Relaxed structures: Im-3m Ta(100) on Pnma SrY2O4(001)

3 cells of Ta(100) on 1 of SrY2O4(001), with [001] along [010]; the film is strained by +3.3% and +1.5% in the plane and −3.3% along its normal. The learned potential PET-MAD placed the film on the substrate, for up to three pairs of terminations. DFT then relaxed up to 6 Å on each side of the interface, with the rest of the substrate held and the rest of the film rigid, and the same atoms of each slab alone.

The interface (32 O, 8 Sr, 21 Ta and 16 Y atoms), relaxed in r2SCAN+rVV10:
77
Lattice="3.4038 0 0 0 10.0304 0 0 0 48" pbc="T T F"
O 0.852 9.714 7.203
O 2.553 2.806 7.79
Sr 0.849 7.52 7.957
Y 2.554 0.623 8.131
Y 0.851 3.994 8.342
O 2.548 5.667 8.438
O 2.552 8.536 9.46
O 0.85 1.187 9.825
O 0.85 4.256 10.488
Y 2.552 5.8 10.885
Y 0.851 9.237 10.895
Sr 2.552 2.4 11.278
O 0.849 7.079 11.688
O 2.553 9.882 12.129
O 2.553 4.866 12.927
O 0.851 2.122 13.413
Sr 2.553 7.5 13.717
Y 2.553 0.778 14.171
Y 0.851 4.243 14.186
O 0.851 9.28 14.578
O 0.851 6.284 15.268
O 2.553 3.746 15.733
O 2.553 0.751 16.423
Y 2.553 5.788 16.815
Y 0.851 9.252 16.83
Sr 0.851 2.53 17.284
O 2.553 7.908 17.588
O 0.851 5.164 18.074
O 0.851 0.149 18.872
O 2.553 2.893 19.357
Sr 0.851 7.545 19.662
Y 2.553 0.772 20.13
Y 0.851 4.237 20.116
O 2.553 5.766 20.522
O 2.553 8.762 21.212
O 0.851 1.269 21.677
O 0.851 4.264 22.367
Y 2.553 5.794 22.774
Y 0.851 9.258 22.759
Sr 2.553 2.485 23.228
O 0.851 7.137 23.532
O 2.553 9.882 24.018
O 2.607 4.848 24.761
O 0.833 2.07 25.299
Sr 2.578 7.496 25.606
Y 0.917 4.216 25.996
Y 2.503 0.737 26.081
O 0.789 9.259 26.549
O 0.977 6.239 27.105
O 2.627 3.712 27.475
O 2.424 0.699 28.386
Y 2.78 5.749 28.622
Y 0.681 9.254 28.854
Sr 0.777 2.525 28.982
O 2.369 7.848 29.385
O 1.121 4.767 29.689
Ta 2.137 7.701 31.488
Ta 1.859 4.578 31.551
Ta 2.093 1.112 31.732
Ta 0.403 9.404 32.924
Ta 0.334 2.842 33.001
Ta 0.332 6.148 33.091
Ta 2.08 1.083 34.615
Ta 2.079 7.833 34.644
Ta 2.052 4.441 34.685
Ta 0.374 2.776 36.275
Ta 0.374 6.119 36.275
Ta 0.374 9.462 36.275
Ta 2.075 1.103 37.896
Ta 2.075 4.446 37.896
Ta 2.075 7.79 37.896
Ta 0.37 2.772 39.537
Ta 0.37 6.116 39.537
Ta 0.37 9.459 39.537
Ta 2.07 1.102 40.913
Ta 2.07 4.445 40.913
Ta 2.07 7.789 40.913

The slab of Pnma SrY2O4(001) alone (32 O, 8 Sr and 16 Y atoms), relaxed in r2SCAN+rVV10:
56
Lattice="3.4038 0 0 0 10.0304 0 0 0 35.84" pbc="T T F"
O 0.852 9.714 6.664
O 2.553 2.806 7.251
Sr 0.849 7.52 7.418
Y 2.554 0.623 7.592
Y 0.851 3.994 7.803
O 2.548 5.667 7.899
O 2.552 8.536 8.921
O 0.85 1.187 9.286
O 0.85 4.256 9.949
Y 2.552 5.8 10.346
Y 0.851 9.237 10.356
Sr 2.552 2.4 10.739
O 0.849 7.079 11.149
O 2.553 9.882 11.59
O 2.553 4.866 12.388
O 0.851 2.122 12.874
Sr 2.553 7.5 13.178
Y 2.553 0.778 13.632
Y 0.851 4.243 13.647
O 0.851 9.28 14.039
O 0.851 6.284 14.729
O 2.553 3.746 15.194
O 2.553 0.751 15.884
Y 2.553 5.788 16.276
Y 0.851 9.252 16.291
Sr 0.851 2.53 16.745
O 2.553 7.908 17.049
O 0.851 5.164 17.535
O 0.851 0.149 18.333
O 2.553 2.893 18.818
Sr 0.851 7.545 19.123
Y 2.553 0.772 19.591
Y 0.851 4.237 19.577
O 2.553 5.766 19.983
O 2.553 8.762 20.673
O 0.851 1.269 21.138
O 0.851 4.264 21.828
Y 2.553 5.794 22.235
Y 0.851 9.258 22.221
Sr 2.553 2.485 22.689
O 0.851 7.137 22.993
O 2.553 9.882 23.479
O 2.553 4.824 24.23
O 0.852 2.058 24.743
Sr 2.553 7.426 25.097
Y 2.554 0.773 25.516
Y 0.851 4.225 25.48
O 0.852 9.264 25.924
O 0.851 6.2 26.554
O 2.554 3.553 26.937
O 2.554 0.66 27.96
Y 0.851 9.024 28.069
Y 2.554 5.652 28.236
Sr 0.852 2.532 28.42
O 2.553 7.831 28.608
O 0.852 4.722 29.178

The strained slab of Im-3m Ta(100) alone (21 Ta atoms), relaxed in r2SCAN+rVV10:
21
Lattice="3.4038 0 0 0 10.0304 0 0 0 22.4" pbc="T T F"
Ta 2.153 1.026 6.542
Ta 2.153 4.369 6.542
Ta 2.153 7.712 6.542
Ta 0.451 2.697 7.925
Ta 0.451 6.041 7.924
Ta 0.451 9.384 7.924
Ta 2.154 1.026 9.552
Ta 2.154 4.37 9.552
Ta 2.154 7.713 9.552
Ta 0.452 2.698 11.197
Ta 0.452 6.041 11.197
Ta 0.452 9.385 11.197
Ta 2.153 1.025 12.819
Ta 2.153 4.368 12.819
Ta 2.153 7.712 12.819
Ta 0.448 2.695 14.46
Ta 0.448 6.038 14.46
Ta 0.448 9.382 14.46
Ta 2.148 1.024 15.836
Ta 2.148 4.367 15.836
Ta 2.148 7.711 15.836
